Relaxed structures from a DFT study of an N dangling bond (backed by three Ga) near the interface of Al2SiO5 on GaN(0001)

They can include metastable forms and reference structures, such as a clean host or a free molecule. Learned potentials proposed many of the starting structures, and made any amorphous part.

A periodic cell (Al30Ga75H3N75O76Si15, charge +1, net moment 2 μB), relaxed in r2SCAN:
274
Lattice="11.4785 0 0 -0.4415 11.47 0 0.5053 -0.5656 23.5528" pbc="T T T"
N 3.608 0.92 0.045
N 10.324 7.839 0.047
N 1.034 10.136 0.034
N 0.489 1.665 0.058
N 2.718 3.955 0.098
N 9.416 10.863 0.065
N 8.097 5.525 0.236
N 4.968 6.276 0.356
Ga 8.499 0.722 0.489
Ga 5.41 1.462 0.507
Ga 7.578 3.691 0.538
Ga 9.925 6.003 0.609
Ga 6.771 6.852 0.643
Ga 3.601 7.59 0.584
Ga 5.912 9.84 0.57
Ga 2.837 10.576 0.624
Ga 2.259 2.183 0.707
Ga 10.709 3.002 0.652
Ga 4.496 4.438 0.676
Ga 1.455 5.295 0.653
Ga 0.612 8.339 0.669
Ga 8.967 9.076 0.703
Ga -0.303 11.379 0.716
N 8.496 0.684 2.471
N 5.419 1.431 2.486
N 7.613 3.728 2.52
N 5.88 9.873 2.527
N 2.309 2.187 2.627
N 10.711 2.978 2.593
N 4.52 4.478 2.618
N 1.451 5.293 2.596
N 9.852 6.038 2.571
N 6.751 6.814 2.604
N 3.63 7.573 2.563
N 0.582 8.333 2.594
N 8.968 9.094 2.62
N 2.78 10.615 2.571
N -0.322 11.372 2.631
Ga 6.744 0.182 3.178
Ga 3.665 0.923 3.215
Ga 8.934 2.46 3.179
Ga 5.857 3.208 3.191
Ga 2.753 3.985 3.237
Ga 11.164 4.761 3.226
Ga 8.071 5.513 3.19
Ga 4.964 6.286 3.195
Ga 10.292 7.818 3.238
Ga 7.187 8.598 3.226
Ga 4.11 9.35 3.202
Ga 9.373 10.892 3.223
Ga 0.544 1.693 3.26
Ga 1.895 7.061 3.258
Ga 1.023 10.114 3.252
N 6.738 0.176 5.135
N 8.939 2.458 5.132
N 5.851 3.222 5.139
N 8.063 5.519 5.144
N 4.962 6.29 5.145
N 3.646 0.927 5.167
N 0.551 1.69 5.2
N 2.751 3.984 5.179
N 11.157 4.757 5.166
N 1.882 7.061 5.193
N 10.282 7.827 5.179
N 7.175 8.592 5.167
N 4.091 9.351 5.155
N 1.004 10.118 5.192
N 9.38 10.884 5.167
Ga 11.586 -0.095 5.839
Ga 8.498 0.684 5.8
Ga 5.409 1.446 5.793
Ga 2.322 2.201 5.827
Ga 10.7 2.973 5.795
Ga 7.615 3.731 5.777
Ga 4.525 4.505 5.783
Ga 1.441 5.271 5.814
Ga 9.83 6.035 5.786
Ga 6.725 6.797 5.78
Ga 3.658 7.568 5.812
Ga 0.567 8.341 5.841
Ga 8.941 9.097 5.809
Ga 5.848 9.864 5.807
Ga 2.77 10.616 5.835
N 8.504 0.683 7.746
N 5.391 1.454 7.735
N 10.703 2.973 7.742
N 7.61 3.73 7.725
N 4.51 4.509 7.731
N 9.836 6.037 7.725
N 6.712 6.797 7.727
N 11.574 -0.101 7.8
N 2.311 2.198 7.789
N 1.44 5.276 7.754
N 3.65 7.564 7.753
N 0.572 8.356 7.789
N 8.937 9.09 7.757
N 5.835 9.865 7.756
N 2.755 10.611 7.795
Ga 8.057 5.531 8.316
Ga 6.725 0.191 8.36
Ga 3.648 0.919 8.418
Ga 0.528 1.691 8.401
Ga 8.942 2.469 8.38
Ga 5.829 3.243 8.365
Ga 2.757 4.001 8.395
Ga 11.155 4.756 8.364
Ga 4.95 6.28 8.405
Ga 1.894 7.06 8.402
Ga 10.28 7.821 8.377
Ga 7.163 8.578 8.379
Ga 4.078 9.327 8.444
Ga 9.355 10.864 8.431
Ga 0.995 10.134 8.483
N 8.07 5.545 10.241
N 6.714 0.22 10.283
N 8.947 2.486 10.338
N 5.814 3.26 10.309
N 11.164 4.75 10.31
N 1.893 7.058 10.335
N 10.306 7.809 10.313
N 7.147 8.569 10.322
N 3.64 0.916 10.383
N 0.502 1.685 10.364
N 2.737 4.002 10.359
N 4.935 6.261 10.36
N 4.071 9.302 10.397
N 9.309 10.854 10.404
N 0.978 10.165 10.499
Ga 5.404 1.463 10.942
Ga 2.286 2.202 10.885
Ga 7.595 3.788 10.853
Ga 9.828 6.034 10.857
Ga 6.714 6.775 10.894
Ga 5.846 9.883 10.923
Ga 8.444 0.71 10.97
Ga 10.697 3 10.975
Ga 4.5 4.506 11.03
Ga 1.43 5.298 10.953
Ga 0.578 8.32 10.964
Ga 8.915 9.019 11.02
Ga 11.482 -0.072 11.053
Ga 3.639 7.523 11.12
Ga 2.812 10.597 11.118
H 9.056 8.697 12.506
O 5.976 10.345 12.639
O 7.56 3.82 12.701
O 9.775 5.663 12.702
O 6.81 6.393 12.68
O 8.344 1.072 12.839
O 5.45 1.811 12.805
O 2.229 2.072 12.75
O 1.161 5.47 12.844
O 0.929 8.19 12.791
O 11.068 0.356 12.903
O 11.095 3.148 12.881
O 4.151 4.163 12.887
O 3.544 7.092 12.899
O 3.278 10.512 12.895
Al 7.11 2.252 13.411
Al 0.601 1.76 13.501
Al 11.133 4.825 13.472
Al 8.171 5.43 13.495
Al 3.862 2.248 13.588
Al 2.104 6.692 13.772
Al 9.492 0.164 13.898
O 8.106 10.083 14.043
Si 6.42 10.067 14.126
Si 0.518 8.846 14.219
Al 6.335 7.042 14.285
Si 4.239 4.784 14.411
Si 2.838 10.836 14.391
O 10.465 8.927 14.541
O 1.304 10.238 14.451
O 8.115 7.041 14.602
O 3.455 0.937 14.699
O 5.906 8.639 14.65
O 5.506 5.62 14.85
O 8.68 4.48 14.885
Al 8.802 8.635 14.883
O 2.881 5.495 15.04
O 7.131 2.331 15.091
O 4.075 3.271 15.108
O 1.116 7.556 15.11
O 6.453 -0.306 15.21
O 0.748 1.667 15.171
O 11.16 5.227 15.246
O 9.702 0.705 15.495
O 3.508 10.285 15.844
Si 9.728 4.734 16.002
Al 11.531 6.743 16.445
O 8.527 9.17 16.475
Al 0.976 0.774 16.566
Al 3.539 2.348 16.65
Si 6.648 2.411 16.568
Al 5.538 -0.344 16.659
O 5.263 1.515 16.841
O 10.055 3.34 16.818
O 1.7 3.48 16.857
Al 2.696 5.002 16.868
O 9.682 6.095 16.934
O 0.684 10.529 16.889
Al 9.443 1.355 17.023
O 6.533 3.883 17.163
O 2.613 0.944 17.285
O 1.428 6.155 17.409
Al 2.576 10.615 17.378
O 3.856 6.578 17.466
O 6.738 6.815 17.527
O 11.096 8.107 17.469
O 7.743 1.649 17.587
Al 11.668 3.23 17.647
O 3.896 3.834 17.701
O 11.265 1.386 17.883
Si 8.11 9.702 17.888
O 6.508 10.19 17.874
Si 0.338 9.39 18.011
O 9.358 -0.299 18.231
Al 8.43 6.759 18.159
Si 5.301 6.887 18.205
O 1.983 9.023 18.188
O 4.134 10.783 18.21
Al 2.434 7.296 18.381
Al 5.447 4.009 18.489
O 8.377 8.425 18.878
O 11.313 4.186 19.056
O 4.888 8.192 19.077
Al 5.296 9.889 19.134
O 11.215 10.19 19.247
Al 10.72 0.154 19.269
O 8.787 5.351 19.269
O 5.368 5.604 19.293
O 9.21 2.616 19.443
Al 7.555 1.914 19.454
Si 9.795 4.168 19.639
O 6.139 2.932 19.675
O 2.236 6.929 20.012
O 7.386 0.333 20.211
O 10.688 0.943 20.905
O 5.471 9.998 20.939
Al 5.609 6.011 20.994
O 1.759 -0.358 21.299
O 1.437 2.578 21.315
O 10.214 3.894 21.261
O 2.431 4.706 21.317
O 9.483 7.255 21.272
O 6.393 7.526 21.252
O 3.002 9.109 21.343
O 7.708 2.438 21.379
O 0.321 8.632 21.43
O 8.13 9.81 21.354
Al 9.463 2.239 21.524
O 4.591 2.395 21.455
O 0.456 6.054 21.478
Si 2.437 6.337 21.492
Si 6.866 10.786 21.456
Si 6.14 2.985 21.588
Al 0.532 4.231 21.594
O 4.109 6.708 21.585
Al 8.008 8.095 21.627
Al 4.641 8.496 21.631
O 6.162 4.6 21.718
Al 0.834 1 21.752
Al 3.092 3.157 21.804
Si 10.957 7.312 21.85
Si 1.573 9.615 21.812
H 4.068 0.382 22.578
H 9.916 10.227 22.598
N 7.217 -0.361 23.237
N 9.493 1.935 23.417
N 2.349 6.528 23.385
N 6.3 2.677 23.465
N 11.734 4.172 23.517
N 7.776 8.021 23.546
N 4.674 8.765 23.521

A periodic cell (Al30Ga75H3N75O76Si15, charge +1, net moment 2 μB), relaxed in HSE06:
274
Lattice="11.4785 0 0 -0.4415 11.47 0 0.5053 -0.5656 23.5528" pbc="T T T"
N 7.266 8.583 0.012
N 1.031 10.137 0.046
N 3.604 0.923 0.055
N 0.487 1.665 0.065
N 2.717 3.956 0.11
N 10.321 7.84 0.06
N 9.412 10.861 0.075
N 8.095 5.524 0.249
N 4.964 6.277 0.37
Ga 8.497 0.721 0.494
Ga 5.406 1.461 0.511
Ga 7.576 3.683 0.538
Ga 9.927 6.005 0.624
Ga 3.595 7.595 0.587
Ga 5.908 9.841 0.578
Ga 2.834 10.58 0.631
Ga 2.255 2.183 0.714
Ga 10.704 3.001 0.654
Ga 4.496 4.433 0.68
Ga 1.454 5.297 0.659
Ga 6.768 6.853 0.662
Ga 0.609 8.34 0.676
Ga 8.964 9.076 0.714
Ga -0.308 11.38 0.721
N 8.493 0.685 2.475
N 5.417 1.431 2.49
N 7.612 3.728 2.52
N 5.876 9.874 2.533
N 2.306 2.188 2.633
N 10.707 2.978 2.595
N 4.519 4.479 2.622
N 1.449 5.295 2.601
N 9.849 6.038 2.579
N 6.748 6.813 2.615
N 3.627 7.574 2.565
N 0.579 8.334 2.6
N 8.964 9.095 2.628
N 2.778 10.616 2.576
N -0.326 11.374 2.636
Ga 6.741 0.182 3.181
Ga 3.663 0.925 3.219
Ga 8.93 2.461 3.182
Ga 5.856 3.209 3.193
Ga 2.752 3.987 3.239
Ga 11.162 4.761 3.229
Ga 8.068 5.512 3.194
Ga 4.961 6.286 3.199
Ga 10.29 7.818 3.244
Ga 7.183 8.598 3.232
Ga 4.107 9.35 3.205
Ga 9.37 10.893 3.227
Ga 0.54 1.695 3.262
Ga 1.893 7.062 3.261
Ga 1.02 10.115 3.255
N 6.735 0.177 5.137
N 8.937 2.459 5.133
N 5.849 3.223 5.141
N 8.06 5.52 5.146
N 4.958 6.291 5.147
N 3.644 0.929 5.169
N 0.548 1.692 5.201
N 2.749 3.986 5.181
N 11.155 4.757 5.168
N 1.88 7.062 5.195
N 10.279 7.828 5.183
N 7.172 8.594 5.172
N 4.089 9.352 5.157
N 1.002 10.12 5.194
N 9.377 10.886 5.17
Ga 11.583 -0.093 5.838
Ga 8.495 0.686 5.8
Ga 5.407 1.447 5.793
Ga 2.319 2.202 5.826
Ga 10.697 2.974 5.795
Ga 7.613 3.732 5.777
Ga 4.523 4.506 5.783
Ga 1.439 5.272 5.812
Ga 9.828 6.035 5.785
Ga 6.723 6.798 5.78
Ga 3.655 7.569 5.813
Ga 0.565 8.342 5.84
Ga 8.939 9.099 5.809
Ga 5.844 9.866 5.808
Ga 2.767 10.617 5.835
N 8.5 0.685 7.746
N 5.39 1.456 7.734
N 10.7 2.974 7.74
N 7.607 3.731 7.724
N 4.509 4.51 7.73
N 9.834 6.038 7.723
N 6.71 6.798 7.726
N 11.571 -0.098 7.797
N 2.309 2.2 7.786
N 1.438 5.277 7.752
N 3.649 7.566 7.752
N 0.569 8.358 7.786
N 8.934 9.092 7.756
N 5.832 9.867 7.756
N 2.752 10.613 7.794
Ga 8.054 5.532 8.312
Ga 6.722 0.193 8.359
Ga 3.646 0.922 8.413
Ga 0.526 1.694 8.396
Ga 8.94 2.471 8.377
Ga 5.828 3.244 8.362
Ga 2.755 4.003 8.39
Ga 11.153 4.758 8.358
Ga 4.948 6.282 8.402
Ga 1.891 7.061 8.396
Ga 10.277 7.822 8.371
Ga 7.159 8.58 8.375
Ga 4.075 9.329 8.441
Ga 9.352 10.868 8.426
Ga 0.992 10.136 8.478
N 8.069 5.544 10.235
N 6.711 0.223 10.283
N 8.947 2.489 10.335
N 5.814 3.262 10.305
N 11.162 4.752 10.303
N 1.889 7.06 10.326
N 10.305 7.809 10.307
N 7.142 8.57 10.317
N 3.639 0.921 10.376
N 0.502 1.689 10.357
N 2.734 4.003 10.353
N 4.935 6.261 10.356
N 4.068 9.304 10.394
N 9.306 10.86 10.396
N 0.974 10.168 10.491
Ga 9.826 6.035 10.847
Ga 5.403 1.467 10.938
Ga 2.285 2.204 10.881
Ga 7.595 3.789 10.851
Ga 1.427 5.301 10.944
Ga 6.714 6.775 10.887
Ga 5.843 9.885 10.92
Ga 11.479 -0.066 11.043
Ga 8.442 0.715 10.964
Ga 10.698 3.003 10.968
Ga 4.496 4.506 11.021
Ga 0.576 8.323 10.956
Ga 8.913 9.023 11.004
Ga 3.634 7.522 11.108
Ga 2.808 10.603 11.107
H 9.061 8.709 12.497
O 5.969 10.334 12.64
O 2.228 2.073 12.745
O 7.559 3.82 12.699
O 9.777 5.658 12.689
O 6.827 6.396 12.672
O 8.338 1.075 12.833
O 5.449 1.819 12.801
O 1.156 5.472 12.833
O 0.927 8.194 12.781
O 11.062 0.367 12.892
O 11.103 3.152 12.873
O 4.146 4.162 12.88
O 3.533 7.089 12.885
O 3.261 10.544 12.887
Al 7.109 2.256 13.414
Al 0.6 1.762 13.496
Al 11.131 4.827 13.464
Al 8.179 5.428 13.487
Al 3.859 2.252 13.581
Al 2.102 6.686 13.761
Al 9.488 0.172 13.891
O 8.111 10.086 14.031
Si 6.428 10.062 14.12
Si 0.52 8.839 14.211
Al 6.348 7.038 14.273
Si 4.239 4.785 14.399
Si 2.83 10.848 14.385
O 10.468 8.919 14.53
O 1.308 10.226 14.452
O 8.123 7.039 14.594
O 5.923 8.631 14.641
O 3.447 0.948 14.701
O 5.507 5.622 14.827
O 8.695 4.483 14.875
Al 8.805 8.636 14.873
O 2.885 5.494 15.032
O 7.131 2.329 15.094
O 4.08 3.275 15.099
O 1.117 7.548 15.094
O 6.464 -0.322 15.213
O 0.745 1.651 15.164
O 11.165 5.229 15.238
O 9.693 0.712 15.485
O 3.511 10.296 15.829
Si 9.74 4.737 15.995
Al 11.541 6.742 16.436
O 8.524 9.177 16.459
Al 5.535 -0.346 16.647
Al 0.994 0.78 16.565
Al 3.552 2.34 16.633
Si 6.657 2.403 16.573
O 5.274 1.507 16.837
O 10.062 3.346 16.811
O 1.7 3.472 16.846
Al 2.698 4.99 16.858
O 9.693 6.094 16.928
O 0.707 10.536 16.891
Al 9.447 1.333 17.023
O 6.529 3.868 17.175
O 2.629 0.945 17.284
O 1.437 6.15 17.4
Al 2.585 10.611 17.366
O 3.861 6.564 17.474
O 6.744 6.797 17.549
O 11.116 8.111 17.45
O 7.754 1.651 17.596
Al 11.669 3.226 17.633
O 3.895 3.821 17.692
O 11.269 1.382 17.873
Si 8.122 9.693 17.881
O 6.526 10.182 17.892
Si 0.355 9.39 18.002
O 9.372 -0.307 18.223
Al 8.443 6.747 18.159
Si 5.304 6.869 18.214
O 1.995 9.015 18.177
O 4.147 10.761 18.193
Al 2.438 7.285 18.382
Al 5.438 3.992 18.494
O 8.404 8.415 18.857
O 11.323 4.172 19.046
O 4.893 8.174 19.08
Al 5.302 9.867 19.125
O 11.231 10.191 19.233
Al 10.731 0.15 19.264
O 8.815 5.348 19.267
O 5.361 5.588 19.301
Al 7.561 1.922 19.468
O 9.217 2.614 19.455
Si 9.814 4.162 19.636
O 6.131 2.921 19.684
O 2.23 6.926 20.015
O 7.421 0.351 20.251
O 10.698 0.944 20.898
O 5.474 9.999 20.929
Al 5.59 6.013 20.998
O 1.751 -0.361 21.315
O 1.442 2.581 21.334
O 10.233 3.89 21.257
O 2.424 4.71 21.334
O 9.48 7.257 21.296
O 6.385 7.52 21.269
O 7.712 2.48 21.383
O 0.318 8.632 21.448
O 2.997 9.112 21.358
O 8.119 9.792 21.367
Al 9.465 2.24 21.515
O 4.587 2.4 21.465
O 0.46 6.06 21.494
Si 2.423 6.342 21.5
Si 6.868 10.779 21.465
Si 6.135 2.993 21.591
Al 0.538 4.231 21.616
O 4.096 6.716 21.592
Al 4.636 8.501 21.64
O 6.128 4.604 21.731
Al 7.999 8.084 21.653
Al 0.835 1.003 21.759
Al 3.092 3.163 21.819
Si 1.568 9.615 21.827
Si 10.955 7.314 21.866
H 4.062 0.387 22.59
H 9.91 10.223 22.61
N 7.214 -0.367 23.244
N 9.491 1.931 23.413
N 2.345 6.531 23.393
N 6.299 2.674 23.468
N 11.731 4.174 23.532
N 4.67 8.769 23.529

A periodic cell (Al30Ga75H3N75O76Si15, net moment 1 μB), relaxed in HSE06:
274
Lattice="11.4785 0 0 -0.4415 11.47 0 0.5053 -0.5656 23.5528" pbc="T T T"
N 3.58 0.921 0.038
N 0.463 1.663 0.066
N 2.695 3.961 0.095
N 10.282 7.846 0.069
N 7.234 8.602 0.051
N 0.992 10.136 0.05
N 9.378 10.865 0.083
N 8.066 5.537 0.267
Ga 8.456 0.718 0.497
Ga 5.376 1.485 0.501
Ga 7.559 3.7 0.542
Ga 3.629 7.536 0.539
Ga 10.68 3.003 0.648
Ga 4.506 4.513 0.587
Ga 1.421 5.296 0.634
Ga 9.898 6.008 0.611
Ga 6.672 6.836 0.622
Ga 5.845 9.833 0.564
Ga 2.814 10.554 0.599
Ga 2.238 2.191 0.695
Ga 0.586 8.332 0.661
Ga 8.933 9.076 0.728
Ga -0.336 11.379 0.721
N 8.469 0.684 2.481
N 5.393 1.44 2.482
N 7.593 3.727 2.522
N 3.612 7.56 2.537
N 5.845 9.879 2.53
N 2.289 2.189 2.619
N 10.686 2.977 2.594
N 4.508 4.495 2.557
N 1.426 5.292 2.585
N 9.83 6.038 2.577
N 6.714 6.811 2.589
N 0.56 8.331 2.593
N 8.944 9.096 2.642
N 2.755 10.615 2.56
N -0.348 11.376 2.638
Ga 6.713 0.184 3.171
Ga 3.641 0.921 3.199
Ga 8.909 2.462 3.177
Ga 5.827 3.223 3.166
Ga 2.748 3.994 3.197
Ga 11.143 4.762 3.217
Ga 8.042 5.521 3.172
Ga 4.939 6.285 3.175
Ga 1.882 7.06 3.235
Ga 10.273 7.816 3.236
Ga 7.153 8.593 3.208
Ga 4.078 9.337 3.179
Ga 1.002 10.113 3.239
Ga 9.348 10.895 3.226
Ga 0.525 1.698 3.251
N 6.719 0.18 5.133
N 8.923 2.46 5.133
N 5.831 3.227 5.125
N 8.046 5.521 5.135
N 4.944 6.287 5.133
N 4.071 9.349 5.143
N 3.63 0.928 5.157
N 0.537 1.693 5.196
N 2.742 3.986 5.155
N 11.143 4.756 5.162
N 1.868 7.06 5.18
N 10.267 7.827 5.181
N 7.155 8.592 5.16
N 0.987 10.119 5.186
N 9.363 10.888 5.171
Ga 11.572 -0.092 5.829
Ga 8.481 0.687 5.794
Ga 5.391 1.452 5.778
Ga 2.31 2.207 5.81
Ga 10.686 2.974 5.787
Ga 7.596 3.735 5.763
Ga 4.509 4.507 5.771
Ga 1.431 5.269 5.794
Ga 9.815 6.033 5.773
Ga 6.708 6.796 5.763
Ga 3.643 7.566 5.796
Ga 0.555 8.34 5.827
Ga 8.923 9.098 5.795
Ga 5.828 9.865 5.788
Ga 2.755 10.616 5.819
N 8.495 0.686 7.743
N 5.381 1.46 7.726
N 10.695 2.974 7.737
N 7.599 3.731 7.717
N 4.502 4.509 7.724
N 1.435 5.272 7.741
N 9.829 6.036 7.716
N 6.703 6.795 7.715
N 3.644 7.562 7.741
N 8.928 9.092 7.748
N 5.823 9.867 7.742
N 11.565 -0.097 7.793
N 2.304 2.202 7.78
N 0.566 8.356 7.779
N 2.747 10.614 7.784
Ga 6.714 0.194 8.343
Ga 8.05 5.531 8.303
Ga 3.64 0.921 8.408
Ga 0.522 1.695 8.39
Ga 8.934 2.473 8.371
Ga 5.821 3.246 8.36
Ga 2.751 4.003 8.389
Ga 11.15 4.758 8.353
Ga 4.943 6.279 8.397
Ga 1.888 7.056 8.385
Ga 10.272 7.821 8.358
Ga 7.152 8.578 8.356
Ga 4.068 9.326 8.425
Ga 9.347 10.866 8.422
Ga 0.989 10.136 8.468
N 8.072 5.544 10.23
N 6.709 0.225 10.267
N 8.949 2.49 10.332
N 5.814 3.264 10.308
N 11.166 4.753 10.303
N 1.893 7.052 10.317
N 10.306 7.81 10.295
N 7.139 8.565 10.296
N 3.639 0.915 10.377
N 0.503 1.692 10.354
N 2.738 4.003 10.359
N 4.938 6.256 10.356
N 4.067 9.296 10.379
N 9.308 10.857 10.401
N 0.977 10.171 10.482
Ga 9.83 6.037 10.846
Ga 5.404 1.466 10.936
Ga 2.287 2.203 10.883
Ga 7.598 3.792 10.852
Ga 6.718 6.774 10.884
Ga 0.58 8.322 10.937
Ga 5.842 9.881 10.893
Ga 11.485 -0.063 11.042
Ga 8.438 0.714 10.957
Ga 10.7 3.005 10.974
Ga 4.497 4.504 11.04
Ga 1.429 5.299 10.955
Ga 8.907 9.015 10.993
Ga 3.635 7.518 11.106
Ga 2.813 10.591 11.109
H 9.015 8.645 12.477
O 6.007 10.338 12.605
O 2.236 2.087 12.745
O 7.576 3.828 12.701
O 9.793 5.668 12.691
O 6.849 6.402 12.67
O 0.959 8.19 12.745
O 8.345 1.087 12.826
O 5.457 1.823 12.797
O 11.086 0.381 12.895
O 11.109 3.16 12.879
O 4.157 4.159 12.914
O 1.179 5.455 12.855
O 3.559 7.068 12.882
O 3.291 10.462 12.879
Al 7.114 2.263 13.415
Al 0.617 1.779 13.513
Al 11.136 4.833 13.487
Al 8.198 5.428 13.5
Al 3.866 2.24 13.599
Al 2.153 6.645 13.786
Al 9.505 0.19 13.877
O 8.147 10.096 13.996
Si 6.462 10.076 14.087
Si 0.557 8.817 14.176
Al 6.363 7.041 14.271
Si 4.28 4.764 14.443
Si 2.871 10.803 14.379
O 10.5 8.882 14.466
O 1.344 10.194 14.453
O 8.135 7.036 14.605
O 5.958 8.647 14.613
O 3.46 0.902 14.652
O 5.559 5.604 14.831
Al 8.841 8.636 14.835
O 8.771 4.487 14.875
O 7.13 2.402 15.088
O 4.103 3.25 15.131
O 2.951 5.503 15.099
O 1.16 7.534 15.065
O 6.491 -0.29 15.157
O 0.79 1.721 15.184
O 11.197 5.257 15.261
O 9.722 0.765 15.453
O 3.565 10.289 15.835
Si 9.774 4.768 16.031
Al 0.108 6.767 16.426
O 8.618 9.241 16.402
Al 5.63 -0.384 16.644
Al 1.098 0.871 16.589
Si 6.702 2.439 16.584
Al 3.686 2.389 16.735
O 5.342 1.512 16.839
O 10.107 3.388 16.867
O 0.794 10.62 16.892
Al 9.507 1.351 17.006
O 1.741 3.527 16.987
Al 2.767 5.034 16.966
O 9.707 6.124 16.957
O 6.605 3.886 17.23
O 2.724 1.003 17.307
O 1.469 6.196 17.416
O 11.178 8.181 17.368
Al 2.673 10.651 17.384
O 7.804 1.623 17.544
Al 11.695 3.264 17.729
O 4.008 3.878 17.737
O 3.896 6.605 17.702
O 6.714 6.776 17.748
Si 8.156 9.702 17.819
O 6.546 10.136 17.762
O 11.308 1.404 17.886
Si 0.412 9.443 17.959
O 9.384 -0.282 18.219
Al 8.437 6.738 18.226
O 2.039 9.062 18.181
O 4.228 10.802 18.205
Al 2.422 7.33 18.448
Si 5.322 6.892 18.531
Al 5.556 4.078 18.599
O 8.457 8.448 18.805
O 11.309 4.109 19.195
Al 5.452 10.056 19.214
O 11.258 10.201 19.201
Al 10.759 0.15 19.251
O 8.834 5.326 19.277
O 4.974 8.302 19.275
Al 7.537 1.732 19.404
O 9.153 2.563 19.494
O 6.193 2.817 19.649
O 5.378 5.579 19.556
Si 9.754 4.109 19.696
O 7.104 0.074 19.973
O 2.073 6.963 20.051
O 10.684 0.906 20.899
O 5.351 10.018 21.077
O 1.74 -0.372 21.317
O 1.416 2.568 21.32
O 10.122 3.83 21.318
O 2.324 4.724 21.317
O 9.398 7.315 21.306
O 7.649 1.966 21.357
O 4.603 2.61 21.423
O 6.347 7.49 21.359
O 2.926 9.043 21.376
O 8.032 9.839 21.354
Al 9.428 2.155 21.529
Si 6.232 2.932 21.523
O 6.684 4.472 21.526
Al 5.663 5.868 21.516
O 0.307 6.036 21.487
Si 2.406 6.355 21.499
O 4.044 6.677 21.511
Al 4.605 8.432 21.538
O 0.236 8.65 21.465
Si 6.754 10.792 21.481
Al 0.461 4.233 21.577
Al 7.928 8.123 21.706
Al 0.826 0.992 21.763
Al 3.047 3.205 21.803
Si 1.52 9.593 21.829
Si 10.878 7.32 21.866
H 4.034 0.358 22.573
H 9.887 10.22 22.619
N 7.174 -0.349 23.256
N 9.463 1.925 23.427
N 6.303 2.68 23.427
N 2.312 6.522 23.378
N 11.696 4.168 23.52
N 5.462 5.715 23.539
N 4.627 8.738 23.503
